Relaxed surfaces of SrLaMgSbO6 (Pc)

Miller indices refer to the conventional cell with roughly a = 5.6 Å, b = 5.6 Å, c = 9.7 Å, beta = 125.2°. A slab's termination, or an adsorbate's site, needn't be the most stable one. Unless it was free, the lattice is the bulk crystal's, which may come from another functional.

A (010) slab (4 La, 4 Mg, 24 O, 4 Sb and 4 Sr atoms), relaxed in r2SCAN:
40
Lattice="5.634 0 0 0.0033 7.9615 0 0 0 26.5939" pbc="T T F"
O 4.427 5.803 7.995
O 4.683 2.205 8.104
Sr 5.511 0.07 8.784
O 2.349 4.042 8.879
Mg 2.958 2.052 9.085
La 5.537 3.892 9.11
Sb 2.89 5.922 9.126
O 2.958 7.91 9.064
O 1.192 6.22 10.07
O 1.171 1.72 10.282
O 3.913 5.732 10.742
O 3.978 2.195 10.803
La 2.725 0.031 11.667
O 0.305 3.929 11.778
O 5.211 0.039 11.917
Sb 5.613 1.996 11.883
Mg 5.613 5.942 11.861
Sr 2.803 3.955 12.117
O 1.58 1.687 13.019
O 1.682 6.25 13.056
O 4.497 2.27 13.538
O 4.399 5.668 13.575
Sr 5.622 7.935 14.477
Mg 2.794 1.961 14.733
O 2.396 4.019 14.677
Sb 2.798 5.976 14.71
O 3.123 7.909 14.816
La 5.543 4.012 14.927
O 1.163 6.176 15.791
O 1.094 1.752 15.852
O 3.99 5.7 16.312
O 4.007 2.239 16.524
Sb 0.071 1.941 17.468
O 0.139 3.93 17.53
Mg 0.143 6.032 17.509
La 2.722 7.872 17.484
O 5.165 0.061 17.715
Sr 2.696 4.051 17.81
O 1.868 6.186 18.49
O 1.608 1.822 18.598

A (010) slab (4 La, 4 Mg, 24 O, 4 Sb and 4 Sr atoms), relaxed in r2SCAN:
40
Lattice="5.634 0 0 0.0033 7.9615 0 0 0 26.7293" pbc="T T F"
O 3.976 2.022 8.082
O 3.759 6.033 8.136
La 2.944 7.845 8.843
O 0.331 3.924 8.932
Sr 2.832 4.024 9.13
O 5.47 0.06 9.165
Sb 5.52 2.053 9.218
Mg 5.461 5.885 9.179
O 1.629 1.805 10.086
O 1.636 6.179 10.297
O 4.523 2.282 10.856
O 4.418 5.657 10.872
Sr 0.019 7.933 11.79
Mg 2.769 2.009 11.88
O 2.376 4.006 11.91
Sb 2.769 5.939 11.916
O 3.091 7.907 11.967
La 5.588 4.007 12.242
O 1.224 6.203 13.13
O 1.143 1.74 13.197
O 3.962 5.72 13.532
O 4.039 2.223 13.599
La 2.769 0.026 14.488
O 5.191 0.026 14.819
Sb 5.585 1.959 14.814
O 0.272 3.927 14.762
Mg 5.588 5.989 14.849
Sr 2.835 3.953 14.939
O 1.599 1.677 15.858
O 1.708 6.263 15.873
O 4.451 2.198 16.432
O 4.448 5.785 16.643
Sb 2.704 6.034 17.511
Sr 0.013 0.043 17.599
Mg 2.642 1.904 17.55
O 2.655 4.04 17.564
O 3.149 7.904 17.797
La 0.125 3.864 17.887
O 0.94 2.052 18.594
O 1.16 6.003 18.648

A (11-3) slab (8 La, 8 Mg, 48 O, 8 Sb and 8 Sr atoms), relaxed in r2SCAN with the first 32 atoms held:
80
Lattice="7.9782 0 0 0.0232 11.2694 0 0 0 26.668" pbc="T T F"
O 1.073 0.769 11.607
La 0.934 3.396 11.847
Mg 7 0.692 11.945
Sr 4.91 3.464 11.905
Sb 3.022 6.327 11.95
O 1.084 6.747 11.921
Sb 3.027 0.704 11.961
O 4.976 6.002 12.007
Mg 7.032 6.341 11.959
La 1.203 9.213 12.029
Sr 5.104 9.226 12.033
O 4.964 0.685 12.384
O 2.755 2.3 13.107
O 3.232 7.92 13.12
O 7.295 10.273 13.146
O 7.377 4.704 13.212
O 2.721 10.723 13.456
O 7.211 1.953 13.59
O 2.852 5.189 13.557
O 6.732 7.559 13.621
O 5.072 3.592 14.425
La 4.933 6.219 14.665
Sr 0.932 6.287 14.723
O 5.083 9.57 14.74
La 5.179 0.767 14.847
Mg 3.021 3.515 14.763
Sb 7.026 3.527 14.779
O 0.998 8.825 14.826
Mg 3.053 9.164 14.777
Sb 7.022 9.151 14.768
Sr 1.102 0.78 14.851
O 0.985 3.508 15.202
O 6.893 1.802 8.003
O 7.068 7.429 8.086
O 3.111 11.048 8.103
O 3.171 5.481 8.163
La 4.873 0.587 8.927
O 5.09 9.165 8.892
Sr 1.047 0.642 9.028
O 5.082 3.685 9.04
La 4.968 6.293 9.027
Mg 3.02 3.752 9.146
Sr 1.16 6.385 9.116
O 1.005 3.27 9.18
Sb 6.997 3.31 9.167
Sb 7.01 8.959 9.234
Mg 3.072 9.343 9.168
O 1.008 9.149 9.309
O 7.157 5.072 10.06
O 6.895 10.76 10.051
O 3.232 7.501 10.32
O 3.326 1.889 10.359
O 6.875 2.366 10.841
O 2.757 4.707 10.876
O 6.901 8.022 10.886
O 3.195 10.36 10.861
O 6.783 5.168 15.825
O 7.191 10.798 15.835
O 3.263 1.835 15.856
O 3.313 7.493 15.869
O 6.717 2.303 16.338
O 6.855 7.993 16.412
O 3.139 4.767 16.66
O 2.857 10.413 16.678
O 1.1 6.401 17.435
Sb 3.045 0.908 17.538
O 1.06 1.013 17.543
Mg 6.982 6.145 17.537
Sb 3.083 6.546 17.528
Mg 7.039 0.488 17.578
La 0.894 9.114 17.586
O 4.962 0.52 17.664
La 1.013 3.588 17.679
Sr 5.122 3.624 17.83
Sr 5.071 9.197 17.753
O 4.977 6.309 17.907
O 7.258 4.443 18.56
O 2.907 8.084 18.649
O 7.239 10.052 18.574
O 3.078 2.425 18.697

A (111) slab (8 La, 8 Mg, 48 O, 8 Sb and 8 Sr atoms), relaxed in r2SCAN with the first 32 atoms held:
80
Lattice="7.9782 0 0 -0.0186 11.2727 0 0 0 26.5908" pbc="T T F"
O 0.979 4.876 11.554
La 0.936 2.218 11.766
Sr 4.913 2.16 11.833
Mg 3.034 4.923 11.893
Sb 7.003 4.933 11.88
La 1.184 7.672 11.948
O 0.969 10.135 11.871
Mg 3.005 10.574 11.879
Sb 7.01 10.558 11.891
Sr 5.085 7.668 11.961
O 5.056 10.912 11.957
O 5.065 4.96 12.299
O 7.277 6.552 13.005
O 7.379 0.85 13.071
O 2.734 3.259 13.108
O 3.216 8.926 13.136
O 7.213 3.759 13.469
O 2.703 6.241 13.455
O 6.738 9.408 13.484
O 2.854 0.504 13.555
O 4.979 2.052 14.371
La 4.917 10.666 14.583
Sb 3.025 2.109 14.697
Mg 7.034 2.099 14.71
O 4.968 7.311 14.688
Sb 3.031 7.734 14.708
Mg 7.004 7.75 14.696
Sr 0.916 10.608 14.651
Sr 1.106 4.844 14.778
La 5.184 4.848 14.765
O 1.077 8.088 14.774
O 1.086 2.136 15.116
O 2.965 0.374 7.97
O 6.815 4.011 8.023
O 2.934 6.016 7.959
O 6.916 9.662 8.074
O 4.973 7.629 8.79
La 5.112 4.947 8.86
O 5.006 1.817 9.043
Sr 0.928 4.897 8.955
Sr 1 10.459 9.041
La 5.197 10.506 8.989
Sb 3.029 1.89 9.109
O 1.097 2.318 9.076
Mg 6.986 2.316 9.07
Sb 3.049 7.537 9.111
Mg 6.979 7.947 9.125
O 1.07 7.731 9.257
O 3.27 3.656 9.996
O 3.174 9.316 9.955
O 7.211 0.496 10.287
O 6.781 6.096 10.255
O 2.802 0.966 10.784
O 6.847 3.312 10.791
O 3.142 6.592 10.782
O 6.737 8.998 10.761
O 3.282 3.755 15.741
O 6.787 0.421 15.779
O 7.122 6.051 15.78
O 3.365 9.333 15.795
O 3.239 0.914 16.308
O 2.829 6.549 16.323
O 6.791 3.386 16.516
O 6.899 8.974 16.603
O 0.966 10.593 17.343
Sb 6.963 10.756 17.45
O 0.95 4.721 17.536
Mg 3.051 4.71 17.49
Sb 7.01 5.128 17.468
La 1.079 7.852 17.52
Mg 3.063 10.366 17.465
La 1.165 2.136 17.605
O 5.048 5.143 17.567
Sr 4.971 2.069 17.738
Sr 4.888 7.796 17.662
O 5.068 10.597 17.836
O 2.922 2.992 18.502
O 2.788 8.676 18.486
O 7.18 1.026 18.577
O 7.161 6.658 18.594

A (10-1) slab (4 La, 4 Mg, 24 O, 4 Sb and 4 Sr atoms), relaxed in r2SCAN with the first 16 atoms held:
40
Lattice="5.6488 0 0 0 7.9615 0 0 0 26.6457" pbc="T T F"
O 4.302 7.913 11.448
La 1.594 3.974 11.843
Sr 1.284 0 11.914
Mg 4.251 1.994 11.886
Sb 4.248 5.972 11.889
O 4.136 4.03 12.242
O 2.72 6.268 13.124
O 2.65 1.72 13.192
O 5.477 1.678 13.54
O 5.425 6.288 13.454
O 1.346 3.931 14.265
Sb 1.401 1.99 14.706
Sr 4.365 3.98 14.731
Mg 1.398 5.974 14.703
La 4.055 7.954 14.66
O 1.513 0.048 15.059
O 5.333 1.863 8.066
O 5.109 6.184 8.145
O 1.532 3.926 8.64
Sr 4.234 4.057 8.838
La 4.189 7.904 8.996
O 1.641 0.099 9.095
Sb 1.278 2.057 9.121
Mg 1.19 5.93 9.092
O 2.953 2.239 10.167
O 2.984 5.724 10.339
O 0.282 2.23 10.764
O 0.231 5.685 10.818
O 2.997 2.243 15.824
O 3.078 5.756 15.847
O 0.19 2.23 16.279
O 0.171 5.85 16.466
O 4.309 7.912 17.359
Mg 4.025 2.039 17.498
Sb 4.117 5.93 17.455
Sr 1.388 0.047 17.582
La 1.437 3.872 17.76
O 4.514 4.057 17.937
O 2.298 2.08 18.518
O 2.559 5.979 18.568

A (001) slab (4 La, 4 Mg, 24 O, 4 Sb and 4 Sr atoms), relaxed in r2SCAN with the first 15 atoms held:
40
Lattice="5.634 0 0 0 5.6488 0 0 0 29.9341" pbc="T T F"
Sb 2.785 1.401 12.114
Mg 5.599 4.251 12.116
O 4.35 0.224 12.43
O 4.02 2.929 12.41
O 2.343 1.346 14.054
La 5.555 1.594 14.096
Sr 2.809 4.365 14.103
O 0.32 4.136 14.153
O 4.435 0.172 15.781
O 4.086 2.998 15.824
Mg 2.781 1.398 16.097
Sb 5.6 4.248 16.094
O 1.202 2.72 16.391
O 1.531 5.425 16.41
O 5.159 4.302 18.035
O 4.246 2.839 8.035
Mg 2.813 1.406 8.138
O 4.171 5.562 8.128
Sb 5.564 4.224 8.239
O 1.376 2.898 8.377
O 1.345 5.579 8.378
La 2.795 4.202 9.937
Sr 5.6 1.4 9.994
O 3.048 1.51 10.18
O 5.282 4.213 10.167
O 1.695 5.405 11.88
O 1.18 2.54 12.003
La 2.749 4.054 17.941
Sr 5.607 1.289 17.976
O 3.103 1.484 18.151
O 1.202 2.583 19.871
O 1.654 5.42 19.851
Sb 2.791 1.389 20.074
Mg 5.557 4.285 20.062
O 3.959 2.972 20.338
O 4.382 0.264 20.426
La 0.013 1.768 21.89
Sr 2.661 4.35 21.9
O 2.408 1.37 22.06
O 0.212 3.932 22.192

A (110) slab (6 La, 6 Mg, 36 O, 6 Sb and 6 Sr atoms), relaxed in r2SCAN with the first 23 atoms held:
60
Lattice="7.9782 0 0 3.981 8.906 0 0 0 26.2559" pbc="T T F"
O 7.274 2.344 11.108
La 4.915 6.746 11.304
Sr 8.891 6.713 11.386
O 2.7 2.191 11.633
O 6.713 8.158 12.248
Mg 7.002 4.015 12.333
O 9.053 4.361 12.301
Sb 3.029 4.004 12.35
O 11.191 8.748 12.432
O 4.966 3.596 12.465
O 3.38 5.862 12.975
Sr 1.104 1.285 13.331
La 5.182 1.284 13.317
O 6.833 5.687 13.543
O 8.957 7.413 13.828
O 7.213 2.85 14.047
Sb 7.003 7.57 14.119
Mg 11.013 7.565 14.134
O 2.757 3.417 14.225
O 5.065 7.729 14.508
O 3.296 0.557 14.674
La 8.914 4.958 14.87
Sr 4.913 4.925 14.952
O 6.83 3.983 8.146
Sr 5.257 8.736 8.065
O 4.978 6.182 8.601
O 7.197 1.133 8.717
O 2.69 1.736 8.814
O 8.993 5.441 8.891
Sb 6.979 5.724 8.851
Mg 2.958 5.884 8.995
O 7.197 7.608 9.206
Sr 5.029 2.84 9.48
La 9.018 3.032 9.622
O 10.839 7.452 10.068
O 1.021 0.134 10.45
Sb 7.028 0.45 10.522
Mg 3.035 0.51 10.509
O 3.29 4.605 10.453
O 6.759 5.264 10.723
O 5.066 0.637 10.894
O 6.731 0.403 15.246
O 2.86 6.282 15.75
Mg 2.971 2.229 15.842
O 5.02 2.593 15.838
Sb 7.02 2.251 15.927
O 0.982 1.842 15.962
O 7.125 7.045 16.119
O 7.292 4.131 16.413
La 5.228 8.634 16.84
Sr 9.154 8.434 16.914
O 2.847 3.928 17.266
Mg 7.143 5.647 17.53
O 3.301 1.059 17.628
Sb 3.033 5.834 17.621
O 6.604 1.659 17.756
O 5.034 5.351 17.864
O 9.09 6.065 17.999
O 3.45 7.64 18.116
La 4.66 2.766 18.256

A (011) slab (6 La, 6 Mg, 36 O, 6 Sb and 6 Sr atoms), relaxed in r2SCAN with the first 22 atoms held:
60
Lattice="5.634 0 0 0.0033 9.7619 0 0 0 29.4375" pbc="T T F"
Mg 5.602 4.102 12.427
Mg 2.787 8.967 12.404
O 1.622 5.069 13.244
O 0.323 2.375 13.512
Sr 5.631 7.281 13.46
O 4.09 0.354 13.551
Sr 2.813 2.548 13.669
O 3.142 7.372 13.675
O 1.208 9.492 13.652
O 4.353 4.785 13.931
Sb 5.604 0.856 14.727
Sb 2.788 5.724 14.708
O 1.274 6.668 15.57
La 2.743 8.889 15.716
O 4.438 2.021 15.828
O 2.346 4.11 15.787
O 1.535 1.28 15.87
O 5.165 9.067 15.894
La 5.558 4.219 16.013
O 4.024 6.366 16.126
Mg 2.784 2.474 17.011
Mg 5.602 7.371 17.034
Mg 5.628 0.828 8.238
O 1.331 2.032 8.624
Sr 5.625 4.274 8.95
O 0.357 8.943 8.977
O 4.061 1.274 9.134
O 3.224 4.047 9.12
O 4.074 6.785 9.125
O 1.27 6.282 9.152
Sr 2.786 8.793 9.211
Sb 2.708 2.431 10.006
Sb 5.613 7.352 10.117
La 2.762 5.61 10.924
O 1.276 3.415 10.984
O 2.271 0.824 11.124
O 1.518 7.829 11.308
O 4.45 8.543 11.272
La 5.522 0.94 11.388
O 5.196 5.791 11.356
O 4.063 2.917 11.475
O 1.476 8.299 18.001
Sr 5.631 0.864 18.069
Sr 2.76 5.759 18.076
O 3.121 0.836 18.216
O 1.211 3.038 18.334
O 4.085 3.664 18.288
O 0.316 5.688 18.311
O 4.217 7.965 18.401
Sb 2.788 8.962 19.321
Sb 0.004 4.143 19.521
O 1.343 0.156 20.205
La 2.814 2.208 20.241
La 5.613 7.757 20.297
O 2.346 7.313 20.443
O 5.04 2.662 20.589
O 1.713 4.352 20.61
O 4.128 9.56 20.587
O 4.715 5.516 20.714
Mg 2.9 5.675 21.162

A (11-1) slab (6 La, 6 Mg, 36 O, 6 Sb and 6 Sr atoms), relaxed in r2SCAN with the first 20 atoms held:
60
Lattice="7.9615 0 0 -0.0023 7.9782 0 0 0 26.0799" pbc="T T F"
O 3.929 4.684 11.809
O 7.911 0.601 11.902
O 6.266 2.905 11.972
O 1.718 3.002 11.97
Mg 1.992 0.947 12.176
Sb 5.97 0.951 12.176
Sb 1.988 4.957 12.16
Mg 5.971 4.957 12.156
O 4.028 1.279 12.347
O 2.303 6.895 12.437
O 0.046 5.126 12.489
O 5.655 6.993 12.461
La 7.951 3.045 14.001
O 6.285 1.223 14.115
O 2.284 4.747 14.113
Sr 7.957 7.046 14.09
O 1.675 1.247 14.213
O 5.697 4.745 14.21
Sr 3.977 2.876 14.271
La 3.969 6.776 14.258
O 3.927 1.002 8.046
O 7.892 4.897 8.069
O 6.012 6.896 8.143
Mg 5.928 0.954 8.156
Mg 1.972 4.956 8.187
O 1.897 7.004 8.154
O 0.058 0.997 8.346
Sb 2.024 0.96 8.259
Sb 5.977 4.957 8.293
O 2.058 2.919 8.434
O 4.028 4.911 8.449
O 5.891 3.003 8.459
La 7.939 6.984 9.837
La 3.982 2.843 10.036
Sr 0.006 3.004 9.987
Sr 3.964 6.895 10.028
O 2.219 0.828 10.192
O 5.733 0.801 10.227
O 1.696 5.219 10.242
O 6.237 5.191 10.211
O 3.924 0.758 15.96
O 7.918 4.703 15.988
O 1.777 6.979 16.029
Mg 6.023 0.945 16.12
Mg 2.019 4.909 16.141
O 6.177 6.889 16.095
Sb 1.947 0.971 16.154
Sb 5.953 4.917 16.161
O 5.77 2.961 16.404
O 4.016 5.144 16.405
O 2.211 2.908 16.465
O 0.03 1.076 16.579
La 0.101 6.79 17.882
La 4.101 2.589 18.032
Sr 0.077 3.14 17.971
Sr 3.993 6.961 18.027
O 2.264 0.809 18.17
O 6.237 5.067 18.164
O 1.589 5.23 18.282
O 5.498 0.969 18.354

A (001) slab (12 La, 12 Mg, 72 O, 12 Sb and 12 Sr atoms), relaxed in r2SCAN with the first 48 atoms held:
120
Lattice="5.634 0 0 0 16.9464 0 0 0 31.6611" pbc="T T F"
O 1.619 5.477 13.528
O 1.619 11.126 13.528
O 1.619 16.775 13.528
O 1.271 2.65 13.57
O 1.271 8.299 13.57
O 1.271 13.948 13.57
Sb 2.785 1.401 13.841
Mg 5.599 4.251 13.843
Sb 2.785 7.05 13.841
Mg 5.599 9.9 13.843
Sb 2.785 12.698 13.841
Mg 5.599 15.549 13.843
O 4.02 2.929 14.137
O 4.02 8.577 14.137
O 4.02 14.226 14.137
O 4.35 0.224 14.157
O 4.35 5.872 14.157
O 4.35 11.521 14.157
O 2.343 1.346 15.781
La 5.555 1.594 15.823
Sr 2.809 4.365 15.83
O 2.343 6.995 15.781
La 5.555 7.243 15.823
Sr 2.809 10.014 15.83
O 2.343 12.644 15.781
La 5.555 12.892 15.823
Sr 2.809 15.662 15.83
O 0.32 4.136 15.88
O 0.32 9.785 15.88
O 0.32 15.434 15.88
O 4.435 0.172 17.509
O 4.435 5.821 17.509
O 4.435 11.47 17.509
O 4.086 2.998 17.551
O 4.086 8.647 17.551
O 4.086 14.296 17.551
Mg 2.781 1.398 17.824
Sb 5.6 4.248 17.821
Mg 2.781 7.047 17.824
Sb 5.6 9.897 17.821
Mg 2.781 12.695 17.824
Sb 5.6 15.546 17.821
O 1.202 2.72 18.118
O 1.531 5.425 18.138
O 1.202 8.369 18.118
O 1.531 11.074 18.138
O 1.202 14.018 18.118
O 1.531 16.723 18.138
O 2.348 1.682 7.788
O 0.195 3.944 7.878
La 0.22 1.55 8.079
Sr 2.733 4.035 8.078
O 4.462 16.91 9.305
O 4.018 5.464 9.648
Mg 2.88 1.259 9.744
O 4.28 2.737 9.713
O 4.269 8.447 9.747
Sb 5.555 4.277 9.818
O 4.223 11.217 9.781
O 4.135 14.192 9.816
Mg 2.824 7.074 9.943
Mg 2.825 12.641 9.904
O 1.386 5.562 10.047
Sb 5.561 9.844 9.974
Sb 5.553 15.455 9.977
O 1.368 16.822 10.044
O 1.359 2.86 10.13
O 1.372 11.177 10.135
O 1.373 8.516 10.158
O 1.314 14.121 10.192
La 2.774 9.797 11.729
Sr 0.004 1.397 11.82
La 2.763 4.137 11.764
O 5.209 4.284 11.798
Sr 5.632 7.007 11.763
Sr 5.607 12.571 11.761
La 2.727 15.387 11.809
O 3.124 1.41 11.883
O 3.126 7.108 11.912
O 5.231 9.883 11.892
O 3.104 12.781 11.912
O 5.163 15.693 11.858
Sr 5.611 12.616 19.748
O 3.129 1.2 19.829
Sr 5.63 1.312 19.796
La 2.734 4.148 19.833
O 5.181 4.336 19.759
Sr 5.633 6.928 19.798
La 2.744 9.651 19.75
O 5.161 9.956 19.751
O 3.107 12.809 19.838
La 2.737 15.413 19.766
O 5.166 15.64 19.801
O 3.106 7.014 19.903
O 1.342 2.686 21.455
O 1.306 8.318 21.544
O 1.61 11.123 21.535
O 1.541 5.518 21.625
O 1.27 13.945 21.591
Sb 2.81 1.423 21.71
Mg 5.564 4.175 21.721
Mg 5.578 9.932 21.742
O 1.523 16.833 21.709
O 3.998 2.937 21.803
Sb 2.804 12.689 21.758
Sb 2.832 6.975 21.877
O 4.04 8.586 21.949
O 4.352 11.509 22.036
O 4.004 14.233 22.022
Mg 5.487 15.673 21.981
O 4.465 5.906 22.184
O 4.053 0.161 22.475
La 0.067 7.49 23.568
Sr 2.706 9.948 23.554
La 0.026 12.902 23.58
Sr 2.608 15.446 23.628
O 2.444 7.341 23.795
O 2.474 12.644 23.752
O 0.181 9.681 23.862
O 0.199 14.993 23.973
